Relaxed crystal structures

Bi3CuO6 (P2/m), relaxed in r2SCAN+U:
{"group": "P2/m", "cell": {"a": 3.978, "b": 5.564, "c": 6.757, "beta": 102.51}, "sites": [["Bi", "1a", 0, 0, 0], ["Bi", "2n", 0.371, 0.5, 0.7267], ["Cu", "1c", 0, 0, 0.5], ["O", "2j", 0.5, 0.2643, 0], ["O", "4o", 0.0814, 0.2339, 0.3218]]}

Bi3CuO6 (P2/c), relaxed in r2SCAN+U:
{"group": "P2/c", "cell": {"a": 6.803, "b": 5.574, "c": 8.317, "beta": 104.59}, "sites": [["Bi", "2e", 0, 0.0261, 0.25], ["Bi", "4g", 0.2768, 0.4709, 0.0739], ["Cu", "2f", 0.5, 0.9582, 0.25], ["O", "4g", 0.0125, 0.2816, 0.4517], ["O", "4g", 0.3211, 0.2752, 0.7824], ["O", "4g", 0.3273, 0.1929, 0.2867]]}

GdBi23Cu8O48 (C2), relaxed in r2SCAN+U:
{"group": "C2", "cell": {"a": 16.305, "b": 11.139, "c": 13.559, "beta": 103.68}, "sites": [["Gd", "2a", 0, 0.0065, 0], ["Bi", "2a", 0, 0.5157, 0], ["Bi", "2b", 0, 0.0105, 0.5], ["Bi", "2b", 0, 0.51, 0.5], ["Bi", "4c", 0.2479, 0.9941, 0.0007], ["Bi", "4c", 0.2488, 0.9871, 0.5006], ["Cu", "4c", 0.0023, 0.9857, 0.2454], ["Cu", "4c", 0.0002, 0.4856, 0.2488], ["Cu", "4c", 0.2505, 0.0176, 0.25], ["Cu", "4c", 0.2525, 0.517, 0.2487], ["Bi", "4c", 0.9105, 0.2423, 0.1363], ["Bi", "4c", 0.9111, 0.7476, 0.1355], ["Bi", "4c", 0.9103, 0.2368, 0.6396], ["Bi", "4c", 0.9095, 0.7357, 0.6375], ["Bi", "4c", 0.1598, 0.2617, 0.135], ["Bi", "4c", 0.1603, 0.7638, 0.1404], ["Bi", "4c", 0.1604, 0.2621, 0.6384], ["Bi", "4c", 0.1602, 0.7601, 0.6398], ["O", "4c", 0.1081, 0.1396, 0.0041], ["O", "4c", 0.1059, 0.6442, 0.0059], ["O", "4c", 0.1017, 0.1397, 0.5055], ["O", "4c", 0.1042, 0.6366, 0.5054], ["O", "4c", 0.3638, 0.3752, -0.0003], ["O", "4c", 0.3548, 0.8674, 0.0047], ["O", "4c", 0.3558, 0.3599, 0.5049], ["O", "4c", 0.3517, 0.859, 0.5054], ["O", "4c", 0.2702, 0.1349, 0.1619], ["O", "4c", 0.2693, 0.635, 0.1597], ["O", "4c", 0.2666, 0.1332, 0.6616], ["O", "4c", 0.2675, 0.6341, 0.6604], ["O", "4c", 0.0187, 0.3722, 0.1569], ["O", "4c", 0.0179, 0.877, 0.1463], ["O", "4c", 0.017, 0.3657, 0.6639], ["O", "4c", 0.0173, 0.8624, 0.6718], ["O", "4c", 0.0219, 0.1077, 0.1638], ["O", "4c", 0.0183, 0.607, 0.164], ["O", "4c", 0.0169, 0.0955, 0.6624], ["O", "4c", 0.0188, 0.5992, 0.6613], ["O", "4c", 0.2726, 0.4, 0.1614], ["O", "4c", 0.2695, 0.9003, 0.1628], ["O", "4c", 0.2699, 0.4001, 0.6636], ["O", "4c", 0.2666, 0.9001, 0.6637]]}

Bi23Cu8CmO48 (C2), relaxed in r2SCAN+U:
{"group": "C2", "cell": {"a": 16.333, "b": 11.145, "c": 13.572, "beta": 103.77}, "sites": [["Cm", "2a", 0, 0.0054, 0], ["Bi", "2a", 0, 0.5153, 0], ["Bi", "2b", 0, 0.0107, 0.5], ["Bi", "2b", 0, 0.5106, 0.5], ["Bi", "4c", 0.2481, 0.994, 0.0006], ["Bi", "4c", 0.249, 0.9871, 0.5005], ["Cu", "4c", 0.0015, 0.9856, 0.2469], ["Cu", "4c", 0.0002, 0.4853, 0.2489], ["Cu", "4c", 0.2507, 0.0178, 0.2502], ["Cu", "4c", 0.2523, 0.5173, 0.2487], ["Bi", "4c", 0.9101, 0.2432, 0.1366], ["Bi", "4c", 0.9109, 0.7459, 0.1359], ["Bi", "4c", 0.9107, 0.2367, 0.6398], ["Bi", "4c", 0.9099, 0.7361, 0.6377], ["Bi", "4c", 0.1605, 0.2625, 0.1353], ["Bi", "4c", 0.1608, 0.7635, 0.1405], ["Bi", "4c", 0.1602, 0.262, 0.6378], ["Bi", "4c", 0.1603, 0.7605, 0.6395], ["O", "4c", 0.1093, 0.1405, 0.0042], ["O", "4c", 0.1057, 0.6439, 0.0059], ["O", "4c", 0.102, 0.1394, 0.5051], ["O", "4c", 0.1038, 0.6372, 0.5053], ["O", "4c", 0.3628, 0.3738, 0.0004], ["O", "4c", 0.3551, 0.8683, 0.0046], ["O", "4c", 0.3552, 0.3599, 0.505], ["O", "4c", 0.3518, 0.859, 0.5058], ["O", "4c", 0.2704, 0.1352, 0.1622], ["O", "4c", 0.2691, 0.6349, 0.1595], ["O", "4c", 0.2665, 0.1336, 0.6619], ["O", "4c", 0.2673, 0.6341, 0.6603], ["O", "4c", 0.0186, 0.3718, 0.1572], ["O", "4c", 0.0179, 0.8754, 0.1493], ["O", "4c", 0.017, 0.3657, 0.6638], ["O", "4c", 0.0175, 0.8628, 0.6696], ["O", "4c", 0.0209, 0.1077, 0.165], ["O", "4c", 0.0182, 0.6063, 0.164], ["O", "4c", 0.0178, 0.0964, 0.6619], ["O", "4c", 0.0189, 0.5992, 0.6616], ["O", "4c", 0.2723, 0.4003, 0.1614], ["O", "4c", 0.2695, 0.9005, 0.1629], ["O", "4c", 0.2694, 0.4004, 0.6634], ["O", "4c", 0.2667, 0.9004, 0.6639]]}

GdBi22Cu8ScO48 (C2), relaxed in r2SCAN+U:
{"group": "C2", "cell": {"a": 16.383, "b": 11.085, "c": 13.487, "beta": 103.44}, "sites": [["Gd", "2a", 0, 0.0054, 0], ["Sc", "2a", 0, 0.5289, 0], ["Bi", "2b", 0, 0.009, 0.5], ["Bi", "2b", 0, 0.5091, 0.5], ["Bi", "4c", 0.2431, 0.9929, -0.0002], ["Bi", "4c", 0.2505, 0.9866, 0.5016], ["Cu", "4c", 0.003, 0.9857, 0.2462], ["Cu", "4c", 0.0038, 0.4871, 0.2339], ["Cu", "4c", 0.2488, 0.0168, 0.2507], ["Cu", "4c", 0.2548, 0.5176, 0.2494], ["Bi", "4c", 0.9119, 0.2473, 0.1335], ["Bi", "4c", 0.9126, 0.7441, 0.1343], ["Bi", "4c", 0.9069, 0.2324, 0.6393], ["Bi", "4c", 0.9088, 0.7355, 0.6362], ["Bi", "4c", 0.1603, 0.2622, 0.1348], ["Bi", "4c", 0.1584, 0.7557, 0.1385], ["Bi", "4c", 0.1602, 0.2619, 0.64], ["Bi", "4c", 0.1611, 0.7629, 0.6432], ["O", "4c", 0.106, 0.1394, 0.0057], ["O", "4c", 0.1068, 0.6313, 0.0043], ["O", "4c", 0.1033, 0.1368, 0.5079], ["O", "4c", 0.0986, 0.6403, 0.5087], ["O", "4c", 0.3677, 0.3703, 0.0008], ["O", "4c", 0.3407, 0.8586, 0.0024], ["O", "4c", 0.3531, 0.3597, 0.5025], ["O", "4c", 0.3553, 0.8604, 0.506], ["O", "4c", 0.267, 0.1347, 0.1614], ["O", "4c", 0.2725, 0.6361, 0.1606], ["O", "4c", 0.2656, 0.1354, 0.6618], ["O", "4c", 0.2659, 0.6338, 0.6573], ["O", "4c", 0.008, 0.391, 0.1201], ["O", "4c", 0.0182, 0.8765, 0.1472], ["O", "4c", 0.0135, 0.3589, 0.687], ["O", "4c", 0.016, 0.8609, 0.6701], ["O", "4c", 0.0237, 0.109, 0.1653], ["O", "4c", 0.024, 0.6142, 0.1564], ["O", "4c", 0.015, 0.0958, 0.6606], ["O", "4c", 0.0109, 0.5895, 0.6647], ["O", "4c", 0.2778, 0.3993, 0.1655], ["O", "4c", 0.265, 0.9, 0.162], ["O", "4c", 0.2691, 0.3988, 0.6612], ["O", "4c", 0.2682, 0.9, 0.6649]]}

GdYBi22Cu8O48 (C2), relaxed in r2SCAN+U:
{"group": "C2", "cell": {"a": 16.086, "b": 11.113, "c": 13.518, "beta": 103}, "sites": [["Gd", "2a", 0, 0.007, 0], ["Y", "2a", 0, 0.5075, 0], ["Bi", "2b", 0, 0.0076, 0.5], ["Bi", "2b", 0, 0.5079, 0.5], ["Bi", "4c", 0.2502, 0.9979, 0.0001], ["Bi", "4c", 0.2502, 0.987, 0.5], ["Cu", "4c", 0.0018, 0.9893, 0.2456], ["Cu", "4c", 0.0023, 0.4891, 0.2446], ["Cu", "4c", 0.2522, 0.013, 0.2485], ["Cu", "4c", 0.2518, 0.513, 0.2483], ["Bi", "4c", 0.91, 0.2499, 0.1338], ["Bi", "4c", 0.9102, 0.7479, 0.1339], ["Bi", "4c", 0.9081, 0.2369, 0.6381], ["Bi", "4c", 0.9081, 0.7373, 0.6379], ["Bi", "4c", 0.1576, 0.261, 0.1368], ["Bi", "4c", 0.1576, 0.7599, 0.1368], ["Bi", "4c", 0.1591, 0.2577, 0.64], ["Bi", "4c", 0.1593, 0.7582, 0.6403], ["O", "4c", 0.1124, 0.1411, 0.0042], ["O", "4c", 0.1106, 0.6401, 0.0043], ["O", "4c", 0.1051, 0.1356, 0.5052], ["O", "4c", 0.1044, 0.6364, 0.5054], ["O", "4c", 0.3671, 0.3772, -0.0003], ["O", "4c", 0.3683, 0.879, -0.0007], ["O", "4c", 0.3555, 0.3594, 0.5036], ["O", "4c", 0.3562, 0.8594, 0.5038], ["O", "4c", 0.2717, 0.1308, 0.1602], ["O", "4c", 0.2712, 0.6306, 0.1596], ["O", "4c", 0.2677, 0.1298, 0.662], ["O", "4c", 0.2674, 0.6295, 0.6616], ["O", "4c", 0.0195, 0.3815, 0.1453], ["O", "4c", 0.0197, 0.8805, 0.1476], ["O", "4c", 0.0171, 0.3653, 0.6719], ["O", "4c", 0.0171, 0.8658, 0.6702], ["O", "4c", 0.0207, 0.1127, 0.1629], ["O", "4c", 0.021, 0.6117, 0.1614], ["O", "4c", 0.0177, 0.0986, 0.661], ["O", "4c", 0.017, 0.598, 0.6616], ["O", "4c", 0.272, 0.3952, 0.1605], ["O", "4c", 0.2723, 0.8951, 0.1607], ["O", "4c", 0.2685, 0.3962, 0.6634], ["O", "4c", 0.269, 0.8963, 0.6639]]}

Bi3CuO6 (P2/m), relaxed in r2SCANh:
{"group": "P2/m", "cell": {"a": 3.98, "b": 5.542, "c": 6.737, "beta": 102.29}, "sites": [["Bi", "1a", 0, 0, 0], ["Bi", "2n", 0.3713, 0.5, 0.7272], ["Cu", "1c", 0, 0, 0.5], ["O", "2j", 0.5, 0.2649, 0], ["O", "4o", 0.0748, 0.2323, 0.321]]}

Bi24Cu7FeO48 (C2), relaxed in r2SCAN+U:
{"group": "C2", "cell": {"a": 16.653, "b": 11.158, "c": 13.617, "beta": 104.5}, "sites": [["Fe", "2a", 0, 0.9788, 0], ["Cu", "2a", 0, 0.4787, 0], ["Cu", "2b", 0, 0.9797, 0.5], ["Cu", "2b", 0, 0.4796, 0.5], ["Cu", "4c", 0.2505, 0.0208, 0], ["Cu", "4c", 0.25, 0.021, 0.5001], ["Bi", "4c", 0.0004, 0.0142, 0.2517], ["Bi", "4c", -0.0002, 0.513, 0.2501], ["Bi", "4c", 0.2505, 0.9863, 0.2497], ["Bi", "4c", 0.2503, 0.4869, 0.2501], ["Bi", "4c", 0.9118, 0.2366, 0.3887], ["Bi", "4c", 0.9119, 0.7359, 0.3881], ["Bi", "4c", 0.9114, 0.2361, 0.8871], ["Bi", "4c", 0.9109, 0.7334, 0.8873], ["Bi", "4c", 0.1624, 0.2646, 0.3889], ["Bi", "4c", 0.1625, 0.7642, 0.3886], ["Bi", "4c", 0.1611, 0.264, 0.888], ["Bi", "4c", 0.1619, 0.7646, 0.8885], ["O", "4c", 0.1015, 0.141, 0.2572], ["O", "4c", 0.101, 0.6399, 0.2569], ["O", "4c", 0.1009, 0.1408, 0.7552], ["O", "4c", 0.1006, 0.6414, 0.7564], ["O", "4c", 0.3508, 0.3592, 0.2559], ["O", "4c", 0.3518, 0.8597, 0.2564], ["O", "4c", 0.3485, 0.3564, 0.756], ["O", "4c", 0.3505, 0.8592, 0.7557], ["O", "4c", 0.2666, 0.1379, 0.411], ["O", "4c", 0.2663, 0.6377, 0.4105], ["O", "4c", 0.2653, 0.1373, 0.9098], ["O", "4c", 0.2654, 0.6374, 0.9103], ["O", "4c", 0.0162, 0.3629, 0.4107], ["O", "4c", 0.0157, 0.8634, 0.4101], ["O", "4c", 0.0156, 0.3624, 0.9101], ["O", "4c", 0.0124, 0.8624, 0.9076], ["O", "4c", 0.0183, 0.0971, 0.4138], ["O", "4c", 0.0178, 0.5968, 0.4134], ["O", "4c", 0.0167, 0.0963, 0.9123], ["O", "4c", 0.0178, 0.5957, 0.9133], ["O", "4c", 0.2685, 0.4037, 0.4137], ["O", "4c", 0.2684, 0.9038, 0.4139], ["O", "4c", 0.2665, 0.4035, 0.913], ["O", "4c", 0.2684, 0.9035, 0.9134]]}

Bi24Cu7MnO48 (C2), relaxed in r2SCAN+U:
{"group": "C2", "cell": {"a": 16.584, "b": 11.185, "c": 13.634, "beta": 104.45}, "sites": [["Mn", "2a", 0, 0.9786, 0], ["Cu", "2a", 0, 0.4787, 0], ["Cu", "2b", 0, 0.9804, 0.5], ["Cu", "2b", 0, 0.48, 0.5], ["Cu", "4c", 0.25, 0.0199, -0.0002], ["Cu", "4c", 0.25, 0.021, 0.5005], ["Bi", "4c", 0.0004, 0.0151, 0.2518], ["Bi", "4c", -0.0009, 0.5123, 0.2509], ["Bi", "4c", 0.2502, 0.9862, 0.25], ["Bi", "4c", 0.2504, 0.4868, 0.2498], ["Bi", "4c", 0.9115, 0.237, 0.3887], ["Bi", "4c", 0.9116, 0.7367, 0.388], ["Bi", "4c", 0.9114, 0.2381, 0.8863], ["Bi", "4c", 0.9114, 0.7312, 0.8864], ["Bi", "4c", 0.1625, 0.2646, 0.3892], ["Bi", "4c", 0.1622, 0.7641, 0.3887], ["Bi", "4c", 0.1616, 0.2637, 0.888], ["Bi", "4c", 0.1616, 0.7633, 0.8884], ["O", "4c", 0.1027, 0.1412, 0.2578], ["O", "4c", 0.1005, 0.6393, 0.2576], ["O", "4c", 0.1018, 0.141, 0.7548], ["O", "4c", 0.1017, 0.6409, 0.7561], ["O", "4c", 0.351, 0.359, 0.2556], ["O", "4c", 0.3517, 0.86, 0.256], ["O", "4c", 0.3483, 0.3554, 0.7556], ["O", "4c", 0.3516, 0.8605, 0.755], ["O", "4c", 0.2673, 0.1379, 0.4121], ["O", "4c", 0.2666, 0.6375, 0.4102], ["O", "4c", 0.2656, 0.136, 0.9099], ["O", "4c", 0.2665, 0.6365, 0.9111], ["O", "4c", 0.0163, 0.3636, 0.4107], ["O", "4c", 0.0162, 0.8641, 0.4106], ["O", "4c", 0.0165, 0.3628, 0.9105], ["O", "4c", 0.0119, 0.8605, 0.905], ["O", "4c", 0.0183, 0.0979, 0.414], ["O", "4c", 0.0174, 0.5968, 0.4132], ["O", "4c", 0.0164, 0.0982, 0.9102], ["O", "4c", 0.0185, 0.595, 0.9133], ["O", "4c", 0.2689, 0.4038, 0.4135], ["O", "4c", 0.2683, 0.9042, 0.4141], ["O", "4c", 0.2685, 0.4034, 0.9136], ["O", "4c", 0.2686, 0.9028, 0.9134]]}

GdYBi22Cu8O48 (P1), relaxed in r2SCAN+U:
{"group": "P1", "cell": {"a": 9.773, "b": 11.115, "c": 13.519, "alpha": 89.97, "beta": 100.64, "gamma": 55.34}, "sites": [["Gd", "1a", 0.003, -0.0005, -0.0001], ["Y", "1a", 0.4963, 0.7495, 0.0002], ["Bi", "1a", -0.0038, 0.5092, 0.0005], ["Bi", "1a", 0.0016, 0.0095, 0.4997], ["Bi", "1a", -0.002, 0.511, 0.5003], ["Bi", "1a", 0.5029, 0.2403, -0.0006], ["Bi", "1a", 0.5011, 0.2391, 0.4997], ["Bi", "1a", 0.4985, 0.7398, 0.5003], ["Cu", "1a", 0.0065, 0.9852, 0.2456], ["Cu", "1a", 0.0007, 0.4875, 0.2484], ["Cu", "1a", -0.0038, 0.9896, 0.7543], ["Cu", "1a", -0.0043, 0.4902, 0.7518], ["Cu", "1a", 0.5048, 0.7593, 0.2449], ["Cu", "1a", 0.5036, 0.2594, 0.2481], ["Cu", "1a", 0.4923, 0.765, 0.7555], ["Cu", "1a", 0.4985, 0.2622, 0.7514], ["Bi", "1a", 0.8161, 0.3356, 0.134], ["Bi", "1a", 0.8173, 0.8367, 0.1369], ["Bi", "1a", 0.8184, 0.3295, 0.6399], ["Bi", "1a", 0.8165, 0.8314, 0.639], ["Bi", "1a", 0.183, 0.1494, 0.8628], ["Bi", "1a", 0.1824, 0.6563, 0.8662], ["Bi", "1a", 0.182, 0.1494, 0.3598], ["Bi", "1a", 0.1823, 0.647, 0.3614], ["Bi", "1a", 0.3184, 0.0919, 0.1335], ["Bi", "1a", 0.3181, 0.5996, 0.137], ["Bi", "1a", 0.3164, 0.1031, 0.6379], ["Bi", "1a", 0.3171, 0.6004, 0.6396], ["Bi", "1a", 0.6815, 0.4166, 0.8661], ["Bi", "1a", 0.6813, 0.9118, 0.8634], ["Bi", "1a", 0.6821, 0.4192, 0.3611], ["Bi", "1a", 0.6835, 0.9184, 0.3614], ["O", "1a", 0.2386, 0.0072, -0.0004], ["O", "1a", 0.2213, 0.5254, 0.0037], ["O", "1a", 0.2121, 0.0327, 0.5044], ["O", "1a", 0.2095, 0.5323, 0.5041], ["O", "1a", 0.7768, 0.2449, 0.9971], ["O", "1a", 0.7617, 0.7484, 0.9999], ["O", "1a", 0.794, 0.2422, 0.4958], ["O", "1a", 0.7837, 0.7449, 0.4957], ["O", "1a", 0.7366, 0.0006, 0.0007], ["O", "1a", 0.7201, 0.5079, 0.003], ["O", "1a", 0.7156, 0.0052, 0.5045], ["O", "1a", 0.7055, 0.5069, 0.505], ["O", "1a", 0.2657, 0.7394, 0.9998], ["O", "1a", 0.2773, 0.2249, 0.9962], ["O", "1a", 0.2891, 0.7155, 0.4951], ["O", "1a", 0.289, 0.2182, 0.4954], ["O", "1a", 0.5402, 0.8513, 0.1474], ["O", "1a", 0.541, 0.3555, 0.1568], ["O", "1a", 0.5342, 0.8657, 0.6707], ["O", "1a", 0.5352, 0.3634, 0.6636], ["O", "1a", 0.4576, 0.3967, 0.8425], ["O", "1a", 0.461, 0.8907, 0.8533], ["O", "1a", 0.4656, 0.3976, 0.3362], ["O", "1a", 0.4643, 0.9014, 0.3296], ["O", "1a", 0.0413, 0.3532, 0.1572], ["O", "1a", 0.0397, 0.8571, 0.1494], ["O", "1a", 0.0341, 0.3519, 0.6637], ["O", "1a", 0.0359, 0.8483, 0.669], ["O", "1a", 0.9585, 0.3938, 0.843], ["O", "1a", 0.9596, 0.8969, 0.8504], ["O", "1a", 0.9639, 0.3863, 0.3362], ["O", "1a", 0.9654, 0.8846, 0.3313], ["O", "1a", 0.0474, 0.0855, 0.1613], ["O", "1a", 0.0387, 0.5893, 0.1627], ["O", "1a", 0.0374, 0.0808, 0.663], ["O", "1a", 0.0353, 0.5844, 0.6613], ["O", "1a", 0.9572, 0.1299, 0.8386], ["O", "1a", 0.9554, 0.6312, 0.8372], ["O", "1a", 0.967, 0.1164, 0.3376], ["O", "1a", 0.9593, 0.6225, 0.3379], ["O", "1a", 0.5436, 0.1184, 0.1628], ["O", "1a", 0.5429, 0.62, 0.16], ["O", "1a", 0.5394, 0.1276, 0.6617], ["O", "1a", 0.5311, 0.6347, 0.663], ["O", "1a", 0.4513, 0.6653, 0.8402], ["O", "1a", 0.4609, 0.1599, 0.8372], ["O", "1a", 0.4645, 0.6682, 0.3369], ["O", "1a", 0.4641, 0.1653, 0.3387]]}
